Relaxed point defects in AgHg2GaSe4 (I-42m)

Each is one defect in a periodic cell, named by the atoms that it adds and removes. Nearby atoms may have rearranged, and its site needn't be the most stable one. Unless it was free, the lattice is the bulk crystal's, which may come from another functional.

Ga in place of one Se atom (Ag6Ga7Hg12Se23, charge +1), relaxed in r2SCAN+rVV10:
48
Lattice="3.0316 -9.0948 -5.8067 3.0316 9.0948 -5.8067 9.0948 -3.0316 5.8067" pbc="T T T"
Hg 6.11 -2.865 -8.928
Se 10.654 -1.305 -7.414
Se 7.448 -4.55 -7.226
Se 4.607 -1.453 -7.157
Se 4.622 4.554 -7.148
Ga 7.337 1.525 -6.713
Ag 9.137 -2.909 -6.008
Ga 6.154 -6.052 -5.885
Ag 3.09 -3.135 -5.791
Ga 6.075 5.981 -5.801
Ag 3.002 3.036 -5.74
Ga 5.718 0.045 -5.629
Ag 3.207 8.802 -5.588
Se 7.613 -7.516 -4.637
Se 10.716 -4.524 -4.613
Se 7.431 -1.378 -4.606
Se 7.5 4.367 -4.618
Se 4.813 -4.607 -4.462
Se 13.573 -1.521 -4.54
Se 10.661 1.266 -4.535
Se 5.033 7.498 -4.262
Se 4.343 1.366 -4.219
Hg 2.854 -5.779 -3.268
Hg 9.25 -6.074 -3.088
Hg 12.013 2.951 -2.972
Hg 12.089 -3.04 -2.867
Hg 8.979 -0.096 -2.884
Hg 9.032 5.908 -2.945
Hg 6.181 -2.941 -2.847
Hg 5.966 2.971 -2.847
Hg 2.72 -0.106 -2.662
Hg 6.234 -8.069 -2.486
Se 7.825 -4.45 -1.435
Se 10.503 -7.664 -1.347
Se 4.426 -1.68 -1.347
Se 10.522 -1.583 -1.317
Se 7.654 1.59 -1.329
Se 10.57 4.44 -1.321
Se 1.485 1.63 -1.158
Ga 9.097 -9.211 -0.12
Ag 6.266 -6.085 -0.135
Ag 6.154 -0.184 -0.056
Ga 9.159 -3.063 0.025
Ga 9.095 3.025 -0.022
Se 10.528 -4.569 1.333
Se 7.7 -1.715 1.378
Se 10.483 1.634 1.37
Hg 9.087 -0.03 2.923

Ga in place of one Se atom (Ag6Ga7Hg12Se23, charge +3), loosely relaxed in r2SCAN+rVV10:
48
Lattice="3.0316 -9.0948 -5.8067 3.0316 9.0948 -5.8067 9.0948 -3.0316 5.8067" pbc="T T T"
Ag 5.955 -0.07 -11.266
Hg 6.161 -3.389 -8.774
Ga 6.635 0.594 -8.579
Se 4.804 -1.273 -7.416
Se 7.559 -4.797 -7.164
Se 10.684 -1.538 -7.092
Se 4.622 4.591 -7.136
Ga 6.016 -6.081 -5.855
Ag 3.125 -2.92 -5.941
Ag 8.966 -3.097 -5.847
Ag 3.026 3.064 -5.763
Ga 5.627 -0.368 -5.391
Se 10.705 -4.618 -4.571
Se 4.817 -4.419 -4.574
Se 7.544 -1.349 -4.516
Se 10.662 1.383 -4.51
Se 7.441 4.605 -4.512
Se 7.519 -7.335 -4.448
Se 13.458 -1.356 -4.358
Se 4.543 1.414 -4.379
Se 4.686 7.411 -4.407
Hg 2.93 -5.512 -3.292
Hg 6.56 -9.275 -3.15
Hg 9.29 -6.055 -2.882
Hg 11.75 -2.968 -2.887
Hg 6.224 2.895 -2.918
Hg 9.112 5.934 -2.887
Hg 2.765 0.031 -2.777
Hg 9.068 0.111 -2.827
Hg 6.179 -2.909 -2.748
Se 7.779 -4.438 -1.406
Se 4.427 -1.539 -1.359
Se 10.563 -7.689 -1.299
Se 10.628 4.454 -1.314
Se 10.472 -1.508 -1.236
Se 1.439 1.577 -1.17
Se 7.664 1.585 -1.206
Ga 9.05 -9.087 -0.075
Ga 3.069 -3.052 -0.103
Ga 9.094 -3.02 0.037
Ga 9.168 3.057 -0.015
Ag 5.991 -0.002 0.107
Ag 6.321 -5.798 0.222
Se 10.565 -4.481 1.279
Se 7.602 -1.66 1.343
Se 10.445 1.55 1.358
Hg 9.103 -6.083 2.838
Hg 9.026 -0.107 2.901

Ga in place of one Se atom (Ag6Ga7Hg12Se23, charge -1), loosely relaxed in r2SCAN+rVV10:
48
Lattice="3.0316 -9.0948 -5.8067 3.0316 9.0948 -5.8067 9.0948 -3.0316 5.8067" pbc="T T T"
Ag 6.029 -0.053 -11.429
Hg 6.075 -2.869 -8.833
Se 10.778 -1.532 -7.268
Se 7.465 -4.565 -7.216
Se 4.563 4.731 -7.198
Se 4.642 -1.41 -7.114
Ga 7.462 1.393 -6.967
Ga 6.072 -6.001 -5.873
Ag 9.076 -2.946 -5.855
Ga 12.146 -0.144 -5.882
Ag 3.093 3.074 -5.813
Ga 5.917 6.121 -5.806
Ga 6.057 -0.011 -5.659
Se 7.561 -7.468 -4.665
Se 4.579 -4.581 -4.642
Se 10.596 1.253 -4.568
Se 7.359 4.504 -4.596
Se 10.737 -4.574 -4.52
Se 7.401 -1.569 -4.367
Se 13.654 -1.244 -4.39
Se 4.487 1.335 -4.384
Se 4.833 7.645 -4.312
Hg 9.126 -6.08 -3.054
Hg 12.297 -2.999 -3.009
Hg 11.962 2.925 -3.005
Hg 9.053 5.879 -3.045
Hg 5.943 -3.22 -2.864
Hg 9.043 -0.181 -2.859
Hg 5.939 2.946 -2.875
Hg 2.896 -0.055 -2.787
Hg 3.424 -6.001 -2.62
Hg 6.286 -8.556 -2.542
Se 10.452 -7.697 -1.393
Se 7.751 -4.482 -1.373
Se 7.718 1.621 -1.391
Se 4.428 -1.666 -1.324
Se 10.61 -1.64 -1.329
Se 1.535 1.616 -1.268
Se 10.552 4.47 -1.335
Ag 11.999 -6.009 -0.104
Ag 6.131 -0.068 -0.111
Ga 9.134 -3.016 -0.024
Ga 9.105 3.056 -0.026
Ag 6.165 -6.015 0.053
Se 7.673 -1.652 1.316
Se 10.515 1.631 1.329
Se 10.447 -4.489 1.356
Hg 9.103 -0.005 2.887

Ga in place of one Se atom (Ag6Ga7Hg12Se23, charge -3), loosely relaxed in r2SCAN+rVV10:
48
Lattice="3.0316 -9.0948 -5.8067 3.0316 9.0948 -5.8067 9.0948 -3.0316 5.8067" pbc="T T T"
Ag 5.981 -0.08 -11.457
Hg 6.043 -2.873 -8.769
Hg 8.954 0.407 -8.414
Se 7.488 -4.627 -7.28
Se 10.702 -1.498 -7.231
Se 4.669 4.6 -7.191
Se 4.583 -1.409 -7.109
Ga 7.516 1.578 -6.769
Ga 6.096 -6.026 -5.914
Ag 9.022 -2.979 -5.862
Ga 12.089 -0.154 -5.852
Ag 3.095 3.069 -5.778
Ga 5.928 6.023 -5.771
Ga 6.045 0.046 -5.732
Se 4.596 -4.552 -4.749
Se 7.486 -7.517 -4.647
Se 10.628 1.357 -4.575
Se 7.482 4.537 -4.572
Se 10.727 -4.586 -4.536
Se 7.351 -1.557 -4.402
Se 13.624 -1.291 -4.419
Se 4.44 1.286 -4.355
Se 4.756 7.571 -4.381
Hg 9.118 -6.141 -3.12
Hg 12.231 -2.958 -2.968
Hg 9.068 -0.124 -3.005
Hg 6.023 2.944 -3.019
Hg 5.864 -3.184 -2.894
Hg 12.025 2.816 -2.869
Hg 9.021 5.947 -2.933
Hg 3.549 -6.181 -2.811
Hg 2.842 -0.133 -2.786
Se 7.787 -4.438 -1.489
Se 10.409 -7.753 -1.426
Se 7.709 1.593 -1.408
Se 4.403 -1.684 -1.287
Se 10.565 -1.584 -1.342
Se 1.514 1.593 -1.271
Se 10.537 4.424 -1.332
Ag 11.911 -6.018 -0.183
Ag 6.232 -5.961 -0.133
Ga 9.123 -3.024 -0.053
Ag 6.116 -0.057 -0.092
Ga 9.081 3.028 -0.036
Se 10.388 -4.529 1.347
Se 7.654 -1.68 1.301
Se 10.501 1.632 1.333
Hg 9.092 -0.041 2.86

Ga in place of one Se atom (Ag6Ga7Hg12Se23, charge -2, atomic moments summing to 0.6 μB), loosely relaxed in r2SCAN+rVV10:
48
Lattice="3.0316 -9.0948 -5.8067 3.0316 9.0948 -5.8067 9.0948 -3.0316 5.8067" pbc="T T T"
Ag 6.034 -0.067 -11.438
Hg 6.065 -2.857 -8.811
Se 10.743 -1.503 -7.256
Se 7.47 -4.58 -7.235
Se 4.594 4.709 -7.175
Se 4.611 -1.428 -7.1
Ga 7.505 1.469 -6.878
Ga 6.084 -6.001 -5.873
Ag 9.063 -2.952 -5.859
Ga 12.121 -0.145 -5.866
Ag 3.099 3.067 -5.798
Ga 5.923 6.094 -5.766
Ga 6.072 0 -5.706
Se 7.57 -7.465 -4.671
Se 4.586 -4.585 -4.647
Se 10.629 1.309 -4.558
Se 7.417 4.537 -4.567
Se 10.743 -4.572 -4.524
Se 7.391 -1.566 -4.369
Se 13.645 -1.271 -4.416
Se 4.493 1.317 -4.382
Se 4.817 7.636 -4.315
Hg 9.133 -6.076 -3.058
Hg 12.292 -2.986 -2.984
Hg 9.042 5.92 -2.99
Hg 5.927 -3.204 -2.863
Hg 9.074 -0.144 -2.92
Hg 11.987 2.912 -2.95
Hg 5.971 2.965 -2.929
Hg 2.901 -0.067 -2.788
Hg 3.411 -6.09 -2.661
Hg 6.167 -8.56 -2.595
Se 10.439 -7.716 -1.398
Se 7.765 -4.469 -1.388
Se 7.719 1.615 -1.399
Se 4.419 -1.672 -1.301
Se 10.599 -1.622 -1.333
Se 1.54 1.611 -1.263
Se 10.546 4.466 -1.32
Ag 11.976 -6.031 -0.112
Ag 6.138 -0.076 -0.108
Ag 6.161 -6.012 -0.038
Ga 9.142 -3.02 -0.024
Ga 9.098 3.043 -0.028
Se 7.682 -1.659 1.321
Se 10.516 1.633 1.334
Se 10.444 -4.498 1.362
Hg 9.108 -0.01 2.891

Ga in place of one Ag atom (Ag5Ga7Hg12Se24, charge +2), relaxed in r2SCAN+rVV10:
48
Lattice="3.0316 -9.0948 -5.8067 3.0316 9.0948 -5.8067 9.0948 -3.0316 5.8067" pbc="T T T"
Hg 5.965 -3.053 -8.644
Se 7.377 -4.737 -7.155
Se 10.656 -1.472 -7.127
Se 4.637 -1.408 -7.098
Se 4.639 4.626 -7.126
Se 7.495 1.429 -7.023
Ag 8.977 -3.094 -5.857
Ga 15.153 -3.034 -5.805
Ag 3.049 2.992 -5.814
Ga 5.981 -6.122 -5.737
Ga 6.04 -0.003 -5.723
Ag 9.094 3.061 -5.701
Se 7.495 -7.531 -4.513
Se 4.596 -4.64 -4.461
Se 10.677 -4.637 -4.52
Se 13.668 -1.555 -4.503
Se 7.47 -1.459 -4.453
Se 10.781 1.36 -4.486
Se 4.512 7.619 -4.49
Se 4.616 1.431 -4.414
Se 7.418 4.723 -4.448
Hg 9.098 -0.025 -2.953
Hg 9.058 -6.055 -2.924
Hg 6.069 -3.066 -2.871
Hg 12.069 -3.145 -2.875
Hg 3.056 -0.109 -2.93
Hg 6.078 3.037 -2.886
Hg 6.093 -8.974 -2.825
Hg 3.133 -6.072 -2.824
Se 10.517 -7.679 -1.352
Se 10.552 -1.596 -1.374
Se 7.818 1.715 -1.391
Se 7.665 -4.491 -1.311
Se 4.489 -1.575 -1.298
Se 1.468 1.479 -1.304
Se 10.656 4.585 -1.315
Ga 9.13 -9.158 -0.066
Ga 9.125 -3.028 -0.065
Ag 6.172 0.112 -0.113
Ag 12.115 -6.072 -0.026
Ga 2.994 -2.966 -0.041
Ga 9.18 3.088 0.058
Se 7.677 -1.598 1.233
Se 10.519 -4.452 1.29
Se 10.552 1.579 1.33
Hg 9.197 -6.113 2.838
Hg 6.047 -2.905 2.821
Hg 8.988 0.017 2.832

Ga in place of one Hg atom (Ag6Ga7Hg11Se24, charge +1), relaxed in r2SCAN+rVV10:
48
Lattice="3.0316 -9.0948 -5.8067 3.0316 9.0948 -5.8067 9.0948 -3.0316 5.8067" pbc="T T T"
Ag 6.031 0.057 -11.49
Hg 6.071 -3.067 -8.723
Ga 6.069 3.023 -8.697
Se 7.364 1.462 -7.331
Se 4.77 4.571 -7.328
Se 4.639 -1.482 -7.107
Se 10.762 -1.429 -7.089
Se 7.417 -4.642 -7.047
Ag 3.097 3.07 -5.932
Ga 6.011 -6.129 -5.755
Ag 9.096 -3.03 -5.818
Ga 5.983 0.06 -5.828
Ag 3.074 -3.117 -5.736
Se 7.52 -7.48 -4.453
Se 10.75 -4.617 -4.496
Se 7.451 -1.384 -4.549
Se 10.645 1.428 -4.526
Se 4.605 1.47 -4.462
Se 7.497 4.59 -4.459
Se 4.653 7.424 -4.508
Se 4.561 -4.77 -4.29
Se 13.621 -1.293 -4.293
Hg 6.165 -9.187 -2.971
Hg 9.135 -6.011 -2.901
Hg 6.086 -2.945 -2.881
Hg 2.989 0.009 -2.921
Hg 9.047 -0.015 -2.922
Hg 9.119 6.03 -2.9
Hg 12.119 -3.093 -2.817
Hg 6.014 3.063 -2.833
Se 10.56 -7.663 -1.355
Se 7.66 -4.447 -1.349
Se 4.446 -1.577 -1.329
Se 10.508 -1.588 -1.348
Se 1.57 1.58 -1.31
Se 7.687 1.63 -1.337
Se 10.584 4.473 -1.284
Ag 5.984 -6.097 -0.123
Ga 9.144 -9.032 0.018
Ga 3.091 -3.082 -0.023
Ga 9.098 -3.03 -0.007
Ag 6.087 0.014 -0.012
Ga 9.136 3.023 0.003
Se 10.527 -4.475 1.305
Se 7.665 -1.623 1.326
Se 10.565 1.571 1.295
Hg 9.004 -6.036 2.824
Hg 9.117 -0.019 2.861

Hg in place of one Ag atom (Ag11Ga12Hg25Se48, charge +1), relaxed in r2SCAN+rVV10:
96
Lattice="-9.0948 -9.0948 -5.8067 9.0948 -9.0948 -5.8067 6.0632 -6.0632 11.6133" pbc="T T T"
Hg 0.055 -15.106 -8.657
Se 1.431 -16.759 -7.103
Se -1.44 -13.551 -7.123
Se 4.666 -13.53 -7.146
Ag 3.026 -21.21 -5.806
Ga 0.005 -18.189 -5.78
Ag -3.048 -15.138 -5.778
Ag 3.063 -15.134 -5.808
Ga -0.001 -12.132 -5.806
Ga 6.071 -12.122 -5.782
Ag -3.012 -9.098 -5.809
Ag 3.011 -9.09 -5.801
Se 4.644 -16.765 -4.485
Se 1.424 -13.561 -4.49
Se 7.476 -13.573 -4.474
Se -1.421 -10.706 -4.482
Se 4.614 -10.714 -4.482
Se -4.622 -7.486 -4.479
Se 1.404 -7.492 -4.477
Se 7.461 -7.472 -4.399
Hg 3.022 -18.156 -2.918
Hg 0.007 -15.165 -2.911
Hg 6.039 -15.173 -2.882
Hg 9.036 -12.184 -2.852
Hg -3.016 -12.13 -2.919
Hg 3.005 -12.148 -2.897
Hg -0.006 -9.108 -2.902
Hg -3.012 -6.074 -2.888
Hg 3.032 -6.095 -2.925
Hg 5.996 -9.169 -2.843
Hg -6.012 -9.034 -2.846
Se 4.445 -19.772 -1.326
Se 1.605 -16.582 -1.326
Se 7.674 -16.58 -1.334
Se -1.604 -13.738 -1.346
Se 4.453 -13.728 -1.329
Se -4.445 -10.532 -1.328
Se 1.61 -10.519 -1.335
Se 7.675 -10.521 -1.3
Se -1.603 -7.682 -1.328
Se 4.453 -7.661 -1.31
Se 1.612 -4.477 -1.336
Hg 6.057 -24.244 -0.008
Ag 6.064 -18.168 0.001
Ga 3.028 -15.156 -0.008
Ga 9.092 -15.162 0.002
Ag 0.003 -12.133 -0.015
Ag 6.057 -12.131 0.016
Ga -3.03 -9.099 -0.002
Ga 3.029 -9.103 0.003
Ag -0.001 -6.073 0.004
Ga 3.02 -3.025 -0.03
Se 7.673 -19.776 1.336
Se 4.451 -16.574 1.326
Se 10.513 -16.603 1.316
Se -4.45 -13.735 1.303
Se 1.612 -13.723 1.318
Se 7.67 -13.741 1.329
Se -1.591 -10.515 1.318
Se 4.449 -10.526 1.333
Se 10.52 -10.524 1.347
Se 1.603 -7.677 1.325
Se 7.664 -7.668 1.332
Se 4.425 -4.432 1.335
Se 1.62 -1.624 1.398
Hg 0.052 -15.228 2.836
Hg 12.067 -15.096 2.839
Hg 3.047 -18.191 2.886
Hg 9.089 -18.167 2.933
Hg 6.058 -15.156 2.895
Hg -3.093 -12.057 2.852
Hg 3.038 -12.132 2.911
Hg 9.063 -12.119 2.902
Hg 0.007 -9.085 2.906
Hg 6.067 -9.109 2.892
Hg 3.026 -6.077 2.893
Se -1.404 -13.532 4.399
Se 1.44 -16.77 4.475
Se 7.471 -16.76 4.479
Se 4.642 -13.553 4.473
Se 10.682 -13.548 4.478
Se 1.398 -10.729 4.473
Se 7.482 -10.701 4.484
Se 4.634 -7.499 4.459
Se 1.435 -4.65 4.486
Ga -0.011 -12.132 5.837
Ga 6.056 -12.128 5.801
Ga 12.129 -12.133 5.78
Ag 3.02 -9.106 5.775
Ag 9.12 -9.123 5.8
Ga 6.059 -6.07 5.77
Se 4.616 -10.709 7.118
Se 10.72 -10.726 7.141
Se 7.486 -7.501 7.096
Hg 6.116 -9.156 8.651
Se 4.436 -7.691 10.206

Ag in place of one Hg atom (Ag13Ga12Hg23Se48, charge -1), relaxed in r2SCAN+rVV10:
96
Lattice="-9.0948 -9.0948 -5.8067 9.0948 -9.0948 -5.8067 6.0632 -6.0632 11.6133" pbc="T T T"
Se -1.571 -16.531 -10.267
Ag 0.009 -15.156 -8.714
Se -1.364 -13.585 -7.152
Se 1.371 -16.732 -7.147
Se 4.624 -13.538 -7.143
Ga 0.037 -18.192 -5.818
Ag 3.016 -15.177 -5.832
Ag -2.999 -15.136 -5.83
Ga -6.063 -12.118 -5.804
Ga -0.036 -12.126 -5.819
Ga 6.052 -12.129 -5.811
Ag 3.029 -9.109 -5.802
Se -1.412 -16.774 -4.484
Se 4.637 -16.768 -4.475
Se 1.416 -13.544 -4.489
Se 7.485 -13.546 -4.473
Se -7.479 -10.688 -4.481
Se -1.432 -10.686 -4.468
Se 4.649 -10.705 -4.462
Se -4.656 -7.496 -4.475
Se 1.426 -7.485 -4.467
Hg 6.119 -9.047 -2.96
Hg 3.041 -18.208 -2.898
Hg 0.009 -15.16 -2.922
Hg 6.062 -15.16 -2.902
Hg -3.035 -12.123 -2.906
Hg 3.023 -12.137 -2.924
Hg 9.094 -12.1 -2.913
Hg -0.007 -9.095 -2.896
Hg -3.067 -6.064 -2.907
Hg 3.059 -6.064 -2.906
Hg -6.125 -9.046 -2.846
Se 4.447 -19.807 -1.32
Se 1.613 -16.58 -1.34
Se 7.67 -16.582 -1.329
Se -1.602 -13.738 -1.339
Se 4.452 -13.731 -1.335
Se -4.455 -10.512 -1.342
Se 1.618 -10.515 -1.334
Se 7.671 -10.507 -1.335
Se -1.615 -7.662 -1.329
Se 4.473 -7.68 -1.332
Se 1.618 -4.455 -1.339
Ag 6.048 -24.22 0.01
Ag 0.013 -18.196 -0.002
Ag 6.073 -18.204 0.022
Ga -3.021 -15.159 0
Ga 3.04 -15.165 -0.002
Ga 9.097 -15.16 0.001
Ag -6.054 -12.132 -0.006
Ag 0.006 -12.125 -0.007
Ag 6.075 -12.12 -0.019
Ga -3.035 -9.097 -0.002
Ga 3.042 -9.09 -0.006
Ag 0.004 -6.053 -0.003
Se 1.621 -19.793 1.327
Se 7.636 -19.844 1.335
Se -1.599 -16.585 1.331
Se 4.439 -16.597 1.337
Se 10.507 -16.585 1.341
Se -4.445 -13.739 1.335
Se 1.613 -13.737 1.325
Se 7.662 -13.741 1.328
Se -1.609 -10.522 1.331
Se 4.463 -10.52 1.326
Se 10.523 -10.537 1.343
Se 1.611 -7.671 1.329
Se 4.458 -4.459 1.327
Hg 9.028 -18.243 2.853
Hg 6.063 -15.184 2.899
Hg 12.119 -15.163 2.9
Hg 0.002 -15.148 2.915
Hg -3.034 -12.124 2.924
Hg 3.034 -12.123 2.899
Hg 9.092 -12.136 2.904
Hg -0.003 -9.092 2.902
Hg 6.083 -9.089 2.889
Hg 3.033 -6.058 2.905
Hg 3.076 -18.254 2.966
Se 1.423 -16.775 4.463
Se 7.491 -16.774 4.479
Se 4.644 -13.555 4.469
Se 10.69 -13.562 4.469
Se -1.408 -13.537 4.478
Se 1.44 -10.693 4.462
Se 7.482 -10.708 4.478
Se 4.651 -7.486 4.47
Se 1.415 -4.637 4.468
Ag 3.014 -15.152 5.802
Ga 12.13 -12.167 5.821
Ga 0.002 -12.087 5.821
Ga 6.059 -12.131 5.81
Ag 3.036 -9.081 5.81
Se 4.636 -10.707 7.144
Hg 6.058 -9.09 8.717
Se 4.454 -7.669 10.287
